Relaxed structures: amorphous Sb31Ge11In10Te48

A learned potential made each cell by melting and quenching, and DFT then relaxed it at 0 K.

A cell of the glass, with its volume free (Ge11In10Sb30Te47), relaxed in r2SCAN+rVV10:
98
Lattice="14.9283 0 0 0 14.9283 0 0 0 14.9283" pbc="T T T"
Te 3.121 2.677 0.134
In 0.955 11.925 0.071
Sb 0.174 7.574 0.178
Sb 4.211 9.21 0.213
Te 12.49 4.72 0.422
Te 0.104 0.963 0.553
Ge 0.164 3.764 0.635
Sb 6.452 0.258 0.982
Sb 8.529 5.301 0.996
Sb 8.821 2.461 1.314
Sb 5.68 5.756 1.435
Sb 11.374 13.103 1.375
Sb 12.791 9.221 1.53
Sb 11.673 2.369 1.856
Te 2.493 7.09 1.882
Sb 7.601 12.729 2.042
Te 2.925 11.729 2.146
Te 13.76 11.799 2.238
Te 6.052 8.335 2.643
Sb 11.956 6.187 3.239
Te 10.113 10.335 3.152
Te 4.446 1.225 3.438
Te 0.363 4.325 3.429
In 2.331 9.358 3.596
Ge 8.567 8.357 3.692
Te 11.306 14.683 3.726
Sb 9.163 5.658 3.77
Te 14.892 0.015 3.949
Te 5.909 11.719 4.125
Sb 12.632 3.583 4.33
In 1.85 2.023 4.364
Te 14.627 8.835 4.361
Sb 8.588 14.161 4.41
Sb 8.567 2.178 4.692
Te 5.468 5.052 4.869
In 4.415 13.928 5.143
Te 11.674 7.577 5.875
Te 3.765 9.476 6.118
Te 7.962 9.041 6.17
Sb 6.134 2.452 6.279
In 5.691 7.374 6.362
In 14.817 10.614 6.476
Te 12.948 12.738 6.455
Te 2.045 12.777 6.517
Sb 10.629 1.507 6.634
Ge 14.877 14.756 6.581
Ge 6.829 11.728 6.985
Te 2.679 2.024 7.1
Te 9.475 12.299 7.112
Sb 9.541 6.357 7.322
Te 13.996 3.176 7.443
Sb 2.805 4.814 7.524
Te 5.952 14.458 7.482
Sb 13.83 6.47 7.595
Ge 9.875 3.729 7.926
Sb 8.961 14.802 8.393
Ge 2.867 8.514 8.599
Te 7.412 3.199 8.748
Te 14.691 9.049 8.8
Ge 2.878 13.38 9.069
Te 5.504 7.503 9.235
In 12.873 12.697 9.301
Te 0.668 4.684 9.418
Sb 11.564 6.654 9.523
Te 7.332 10.758 9.721
In 13.214 1.881 9.831
Sb 4.567 4.879 9.908
Te 11.361 10.273 9.909
Te 0.365 14.124 9.907
Te 2.931 10.835 10.173
Te 11.032 3.938 10.342
Te 11.213 14.769 10.415
Te 3.446 1.79 10.596
Te 8.688 6.658 11.092
Te 6.83 14.424 11.328
Te 2.449 6.03 11.532
In 5.326 11.761 11.521
Sb 9.394 11.432 11.642
Sb 13.232 9.667 12.082
Te 14.167 2.9 12.304
Ge 5.293 1.347 12.38
Te 12.954 6.908 12.437
In 2.048 3.364 12.511
Sb 7.791 9.006 12.457
Ge 0.689 0.149 12.582
Te 6.772 3.46 12.808
Te 2.906 13.377 13.133
Ge 10.32 6.063 13.17
Te 13.771 13.039 13.152
Sb 9.237 2.163 13.366
Te 1.536 9.482 13.51
Te 5.47 6.976 13.738
Sb 8.329 14.348 13.745
Sb 11.371 10.468 14.159
Te 6.148 11.272 14.182
Ge 4.249 0.358 14.387
Sb 12.45 0.287 14.614
Te 9.575 8.312 14.683

A cell of the glass, with its volume free (Ge11In10Sb32Te49), relaxed in r2SCAN+rVV10:
102
Lattice="15.0728 0 0 0 15.0728 0 0 0 15.0728" pbc="T T T"
Sb 4.995 8.892 0.082
Te 13.72 13.805 0.226
Te 3.44 12.642 0.522
Te 10.319 6.046 0.677
Sb 13.915 6.191 0.673
Te 11.417 2.385 0.835
Sb 1.695 5.497 0.755
In 2.433 8.23 1.245
Te 12.817 10.049 1.34
In 7.326 10.295 1.426
Sb 7.545 6.363 1.545
Te 8.56 12.866 1.587
Sb 13.936 3.453 1.689
Sb 3.233 2.629 1.788
In 7.639 2.189 1.898
Sb 1.046 0.788 2.148
Sb 15.022 12.022 2.218
Sb 5.211 0.646 2.409
Sb 11.567 0.135 2.561
Te 9.191 8.822 3.107
Ge 14.303 7.938 3.346
Te 5.248 11.113 3.429
Te 8.512 4.505 3.514
Sb 11.265 10.998 3.507
Te 1.422 9.576 3.572
Te 2.409 13.758 3.589
Te 4.569 5.838 3.907
Sb 7.16 13.585 3.927
Te 12.386 4.351 4.05
Te 9.202 0.791 4.158
Ge 3.34 3.455 4.375
Te 13.49 13.01 4.437
Te 0.535 5.894 4.795
Sb 12.309 1.71 5.038
Te 0.116 1.844 5.25
Te 12.512 9.004 5.29
Sb 5.836 9.122 5.297
Sb 5.187 1.707 5.456
In 6.466 4.281 5.533
Ge 8.494 9.433 5.6
Sb 2.773 7.515 5.691
Te 8.919 12.079 5.734
In 1.802 14.866 6.162
Sb 14.582 10.974 6.299
In 1.882 3.704 6.792
Sb 13.859 6.552 7.287
Te 9.035 7.191 7.436
Te 11.632 14.13 7.379
Ge 9.116 1.752 7.666
Te 3.515 1.499 7.78
Te 11.485 3.066 7.769
Te 3.846 5.807 7.777
Te 5.195 10.318 7.75
Te 1.852 12.545 7.75
Te 0.773 8.526 7.919
Ge 10.736 9.178 8.069
Te 7.606 3.982 8.218
In 7.526 11.889 8.196
Sb 12.852 11.868 8.545
Te 14.989 4.437 8.803
Te 6.636 14.457 8.889
Ge 12.133 0.815 9.387
Sb 10.019 5.392 9.44
In 6.23 7.745 9.41
Ge 15.005 13.243 9.438
Te 14.845 0.752 9.617
Ge 1.969 6.384 9.744
Te 12.2 7.495 9.707
Te 9.341 10.742 10.023
Sb 4.646 12.946 10.192
Te 5.227 4.125 10.32
Sb 9.236 1.469 10.485
Sb 14.423 9.726 10.725
Te 3.498 8.685 10.93
Te 3.083 14.905 11.419
Te 2.598 4.152 11.553
Ge 7.418 9.598 11.653
Te 0.622 12.086 11.694
Te 8.579 6.511 11.777
Sb 6.738 2.201 11.895
Te 11.117 3.176 11.855
Te 11.937 13.933 11.96
Sb 9.144 14.115 11.966
Ge 0.622 7.827 12.439
Te 12.091 9.976 12.367
Te 6.244 12.057 12.433
Te 13.487 6.069 12.916
Sb 4.925 7.027 12.932
Ge 2.408 6.141 13.325
In 10.772 7.504 13.366
Sb 3.682 10.805 13.411
In 12.614 1.252 13.482
Sb 8.513 3.832 13.494
Sb 4.009 1.395 13.67
Te 0.079 2.438 13.824
Te 8.893 9.875 13.98
Te 8.619 0.941 14.444
Te 0.8 9.63 14.389
Sb 11.675 12.037 14.422
Sb 1.592 15.021 14.454
Sb 5.658 14.438 14.9
Te 5.97 4.66 15.018

A cell of the glass, with its volume free (Ge11In10Sb30Te47), relaxed in r2SCAN+rVV10:
98
Lattice="14.8285 0 0 0 14.8285 0 0 0 14.8285" pbc="T T T"
Ge 2.972 1.018 0.081
Te 10.424 13.018 0.228
Te 14.275 0.574 0.302
Sb 8.51 3.252 0.31
Te 13.996 10.967 0.334
Te 2.227 3.675 0.368
Sb 12.311 5.081 0.454
Sb 11.249 2.295 0.596
Sb 8.23 7.957 0.566
Te 6.285 11.697 0.613
Sb 2.37 7.092 0.85
In 12.58 8.205 0.916
Sb 5.028 4.227 1.065
Te 3.091 9.795 1.181
Ge 4.006 12.778 2.045
In 13.905 13.238 2.016
Te 4.574 0.552 2.205
Te 10.088 9.442 2.21
Sb 8.587 12.336 2.276
Te 7.917 0.405 2.656
Te 4.314 6.406 2.782
Sb 7.818 5.329 2.877
Te 0.321 6.757 2.853
Ge 0.862 10.115 3.011
In 1.379 4.12 3.107
Te 14.35 2.031 3.314
Te 10.598 5.271 3.379
Sb 10.527 0.986 3.626
Te 11.577 13.089 3.734
Te 1.21 12.721 3.884
Te 5.575 11.753 4.04
Sb 7.35 7.931 4.121
Te 3.514 3.593 4.837
Te 2.837 9.101 4.795
Te 13.286 9.698 4.759
Sb 2.523 0.937 4.933
Sb 10.075 7.981 5.028
Te 7.257 3.523 5.097
In 7.088 13.961 5.513
Te 8.799 10.557 5.809
Sb 13.452 2.297 5.971
In 3.41 11.717 6.003
In 10.646 4.166 6.113
Te 13.449 5.126 6.077
Sb 13.493 13.715 6.062
Sb 9.296 1.559 6.233
Te 5.827 7.072 6.301
Sb 0.604 8.211 6.329
Te 4.209 14.426 6.886
Sb 1.205 2.065 7.232
Sb 13.075 11.079 7.197
Ge 7.236 5.036 7.411
Te 9.59 6.379 7.621
Ge 8.861 12.615 7.706
Te 11.086 14.303 7.677
Te 2.532 6.139 7.796
In 7.55 8.998 8.018
Te 1.023 10.59 7.953
Te 5.009 10.563 8.35
Te 0.55 14.353 8.336
Ge 7.453 2.637 8.755
Te 4.709 2.842 8.842
In 13.937 4.869 9.046
Te 11.955 2.792 9.151
Te 12.876 7.57 9.233
Ge 1.668 4.092 9.449
Te 9.767 10.911 9.653
Te 7.635 14.494 9.844
Ge 2.304 7.525 10.023
In 13.502 0.674 10.182
Te 6.591 7.002 10.202
Ge 4.501 8.694 10.186
Te 3.366 13.185 10.601
Sb 0.047 8.917 10.765
In 3.587 1.218 10.864
Te 8.298 3.976 10.972
Sb 10.083 13.362 11.027
Sb 5.999 12.182 11.123
Sb 5.23 4.698 11.5
Sb 10.832 6.661 11.497
Te 13.414 12.988 11.578
Te 0.859 1.818 11.829
Te 2.438 5.61 11.809
Sb 13.114 5.082 12.467
Te 4.637 9.797 12.547
Sb 8.582 1.719 12.627
Te 11.441 1.992 12.601
Sb 8.56 9.459 12.776
Te 11.367 9.088 12.85
Ge 0.403 14.25 13.005
Ge 8.907 12.173 13.13
Te 5.041 1.876 13.207
Te 14.544 7.454 13.215
Sb 2.842 13.153 13.544
Sb 6.721 13.691 13.511
Sb 1.666 10.503 13.619
Te 5.658 6.179 13.981
Sb 9.706 5.746 14.184

A cell of the glass, with its volume free (Ge11In10Sb32Te49), relaxed in r2SCAN+rVV10:
102
Lattice="15.0256 0 0 0 15.0256 0 0 0 15.0256" pbc="T T T"
Te 6.008 12.251 0.146
Sb 12.15 14.347 0.147
Te 3.967 3.909 0.17
Sb 10.208 12.193 0.2
Te 12.089 9.692 0.549
Te 14.872 13.411 0.936
Ge 2.048 7.342 1.097
Te 6.744 1.727 1.243
Ge 1.802 4.871 1.252
Sb 9.289 3.434 1.458
In 13.118 7.085 1.465
Te 4.446 8.371 1.463
Te 7.891 5.847 1.773
Sb 14.829 10.677 1.92
Te 3.718 0.187 2.127
Te 14.978 1.958 2.329
Te 11.937 4.693 2.455
Ge 4.608 2.819 2.639
Sb 6.607 11.367 2.744
Te 9.491 11.754 2.901
Sb 8.009 -0.001 3.143
Te 0.325 7.795 3.082
Te 11.491 0.582 3.228
Ge 1.937 3.413 3.373
Te 2.316 11.323 3.382
Sb 1.15 14.656 3.48
Sb 10.027 8.125 3.919
In 6.45 5.785 4.243
Te 3.69 6.263 4.442
Sb 13.16 11.111 4.474
Sb 5.887 13.65 4.531
In 13.202 2.642 4.581
Sb 8.86 2.328 4.68
Te 7.452 8.408 5.043
Te 0.41 4.676 5.215
Te 2.852 1.261 5.433
Sb 10.52 5.674 5.36
Ge 0.695 11.169 5.429
Sb 11.671 13.706 5.354
Ge 4.086 8.669 5.638
Ge 12.899 7.002 5.682
Te 6.63 3.558 5.94
Te 8.08 12.404 6.026
Te 14.018 0.031 6.169
Sb 11.487 9.297 6.186
Te 1.514 8.913 6.697
Te 9.936 0.958 6.93
Sb 1.348 13.278 6.998
Sb 1.311 2.78 7.21
In 11.996 3.295 7.354
Sb 8.557 6.395 7.445
Te 4.123 12.166 7.437
Te 5.809 0.698 7.594
Sb 3.502 4.661 7.719
Sb 6.953 10.034 8.008
Te 13.581 5.932 8.139
Te 4.834 7.945 8.253
Sb 8.067 14.24 8.304
Sb 9.595 8.794 8.574
Sb 13.896 9.118 8.886
Te 10.872 12.472 9.021
In 1.405 6.037 9.142
Sb 2.733 10.205 9.121
Te 0.071 11.86 9.149
Te 9.806 4.302 9.17
Te 13.436 1.645 9.437
Te 2.216 0.355 9.523
Sb 4.699 13.954 9.708
Te 4.8 3.567 9.92
In 11.436 14.916 10.362
Sb 11.59 6.002 10.677
Te 0.872 8.331 10.713
Te 8.897 1.096 10.841
Sb 6.641 6.235 10.812
Te 6.635 10.654 10.789
Te 12.231 9.23 11.155
In 13.144 3.656 11.407
Ge 0.882 13.81 11.437
Te 0.965 4.303 11.54
In 2.998 2.169 11.679
Sb 8.408 8.488 11.72
Sb 10.149 11.827 11.743
Te 3.068 12.158 11.8
Te 4.311 7.069 12.201
Sb 8.032 13.805 12.23
Sb 12.576 13.263 12.533
Te 5.182 0.665 12.783
Te 7 4.278 12.882
In 13.577 10.59 13.248
Te 10.379 6.399 13.339
Te 1.211 0.781 13.516
Sb 9.766 3.68 13.507
Te 14.113 6.824 13.823
Ge 1.595 7.855 13.759
Te 13.025 2.924 14.131
Ge 4.993 9.862 14.073
Ge 0.199 4.456 14.234
Te 1.211 10.46 14.281
Sb 3.407 14.061 14.259
Te 7.467 8.754 14.371
Te 9.155 14.829 14.642
In 5.71 6.313 14.677

A cell of the glass, with its volume free (Ge11In10Sb30Te47), relaxed in r2SCAN+rVV10:
98
Lattice="14.8408 0 0 0 14.8408 0 0 0 14.8408" pbc="T T T"
Sb 7.213 9.399 0.291
Te 0.93 3.119 0.631
Te 5.016 4.253 0.571
Ge 2.114 9.322 0.566
Sb 13.605 11.775 0.592
Te 10.82 11.065 0.693
In 10.913 4.13 1.122
Te 2.091 12.051 1.237
Ge 2.432 5.281 1.367
Sb 14.021 6.846 1.532
Te 6.214 12.465 1.543
Sb 9.509 8.181 1.608
Ge 10.126 13.43 1.716
Te 12.588 14.594 1.839
Te 8.54 5.54 2.04
Te 5.218 8.276 1.982
Te 4.444 14.522 2.36
Te 9.683 1.948 2.506
Te 12.988 4.593 3.208
Te 1.892 8.517 3.244
Sb 12.336 8.452 3.292
Te 13.973 10.867 3.351
Ge 3.03 10.932 3.476
Sb 6.39 2.457 3.666
Sb 0.529 14.011 3.946
Sb 5.679 10.338 4.037
Sb 2.131 1.629 4.199
Te 9.43 13 4.286
Sb 4.312 4.253 4.546
Sb 10.7 5.721 4.6
Sb 6.379 6.501 4.605
Te 8.505 8.757 4.687
In 12.047 12.254 4.946
Sb 5.817 14.733 4.883
Sb 10.574 2.755 5.014
Sb 14.075 7.99 5.627
Te 2.194 12.382 5.609
Sb 14.797 2.992 5.663
Te 1.257 5.553 5.68
Ge 7.988 2.963 5.791
Te 4.325 8.294 5.868
Te 13.419 14.517 5.931
Sb 3.422 0.374 6.461
Te 11.99 9.911 6.633
Ge 10.232 0.348 6.824
Sb 8.832 10.595 6.823
Te 7.898 5.415 6.958
Te 12.477 5.947 7.019
Te 6.194 11.772 7.034
Te 4.265 3.258 7.21
Te 7.626 1.024 7.588
Te 11.817 2.35 8.263
Te 0.667 2.248 8.363
In 1.856 4.894 8.448
Sb 5.196 9.372 8.383
Te 0.814 9.005 8.458
Te 10.718 13.101 8.694
Ge 13.548 10.781 8.824
Te 8.515 8.694 8.934
In 5.924 4.866 8.968
In 11.026 7.49 8.953
Sb 2.885 11.172 9.067
Te 0.459 13.296 9.11
Sb 9.289 3.108 9.584
Te 3.866 6.652 9.674
In 2.408 0.501 10.102
Te 4.758 13.451 10.124
Sb 12.576 0.281 10.222
Sb 8.439 13.838 10.227
Te 14.53 5.5 10.279
Te 12.439 9.09 10.799
Te 10.652 5.296 10.951
Ge 0.16 8.083 11.04
Ge 10.049 0.979 11.092
Te 6.862 3.768 11.37
Sb 6.373 10.803 11.362
Te 3.259 2.983 11.723
Sb 2.425 10.152 11.746
In 0.63 12.409 11.801
Te 13.296 2.416 12.251
Te 8.805 12.005 12.451
Te 12.669 12.742 12.466
In 0.815 4.087 12.654
Sb 6.576 7.975 12.684
Ge 4.199 13.599 12.719
Sb 4.558 5.484 12.771
Sb 8.586 5.831 12.876
Te 1.768 14.559 13.266
Te 5.966 0.585 13.353
Sb 4.493 11.09 13.56
Te 9.771 1.396 13.663
Te 1.996 6.557 13.772
Te 10.664 7.796 13.792
In 12.484 0.356 13.951
Sb 12.538 5.709 14.143
Te 14.417 9.191 14.359
Ge 3.585 2.055 14.477
In 8.089 13.924 14.619
